Relaxed point defects in MnAg5Ta4Cs10Te20 (C2/c)

Each is one defect in a periodic cell, named by the atoms that it adds and removes. Nearby atoms may have rearranged, and its site needn't be the most stable one. Unless it was free, the lattice is the bulk crystal's, which may come from another functional.

One Ag vacancy (Ag9Cs20Mn2Ta8Te40, net moment 1 μB), relaxed in r2SCAN+rVV10:
79
Lattice="14.9869 0 -0.0361 22.4495 0 13.1502 -37.4674 -16.0834 0.0903" pbc="T T T"
Cs -20.569 -13.694 1.537
Cs -5.737 -7.144 1.513
Cs 2.055 -3.959 1.528
Cs 9.289 -0.794 1.52
Cs -13.136 -10.457 1.566
Te 14.634 -0.955 1.711
Te -15.319 -13.712 1.787
Te -25.905 -13.567 1.824
Te -7.859 -10.634 1.761
Te -18.384 -10.23 1.775
Te -0.312 -7.31 1.783
Te -10.849 -7.157 1.778
Te -3.45 -3.865 1.78
Te 4.233 -0.696 1.788
Te 6.66 -4.029 1.904
Ta -16.868 -15.183 3.342
Ta -9.375 -12.108 3.324
Ag -16.868 -11.977 3.342
Ag -9.375 -8.914 3.324
Ta -1.881 -8.768 3.306
Mn 5.612 -5.82 3.288
Ag -1.881 -5.59 3.306
Ta 13.106 -2.411 3.269
Ag -24.362 -15.305 3.36
Te 4.564 -4.029 4.671
Te -3.45 -7.31 4.828
Te -0.313 -3.865 4.831
Te 11.578 -0.955 4.828
Te 6.992 -0.696 4.788
Te -18.417 -13.712 4.896
Te -22.818 -13.567 4.896
Te -10.89 -10.634 4.887
Te -15.352 -10.23 4.908
Te -7.9 -7.157 4.869
Cs 9.17 -3.959 5.047
Cs 16.923 -0.794 5.019
Cs -13.167 -13.694 5.146
Cs -5.613 -10.457 5.081
Cs 1.975 -7.144 5.098
Cs -16.911 -15.285 8.142
Cs -1.99 -8.847 8.119
Cs 5.642 -5.667 8.145
Cs 13.097 -2.454 8.057
Cs -9.313 -12.082 8.15
Te 15.303 -5.814 8.315
Te 10.816 -5.466 8.285
Te 22.763 -2.522 8.334
Te 18.356 -2.351 8.291
Te -7.164 -15.488 8.374
Te -11.606 -15.135 8.387
Te 0.303 -12.203 8.362
Te -4.216 -11.898 8.426
Te 7.903 -9.021 8.362
Te 3.389 -8.741 8.355
Ag 24.331 -0.785 9.845
Ag -5.643 -13.751 9.917
Ta -13.137 -13.668 9.935
Ag 1.85 -10.474 9.899
Mn -5.643 -10.447 9.917
Ta 1.85 -7.279 9.899
Ag 9.344 -7.203 9.881
Ag 16.837 -4.079 9.863
Ta 9.344 -3.987 9.881
Ta 16.837 -0.886 9.863
Te 3.397 -12.203 11.435
Te -7.07 -11.898 11.408
Te 10.784 -9.021 11.399
Te 0.311 -8.741 11.442
Te 18.371 -5.814 11.411
Te 25.898 -2.522 11.355
Te 15.318 -2.351 11.434
Te -4.122 -15.488 11.46
Te -14.668 -15.135 11.483
Te 7.872 -5.466 11.476
Cs 13.045 -5.667 11.616
Cs -9.362 -15.285 11.728
Cs -1.973 -12.082 11.683
Cs 5.69 -8.847 11.678
Cs 20.577 -2.454 11.668
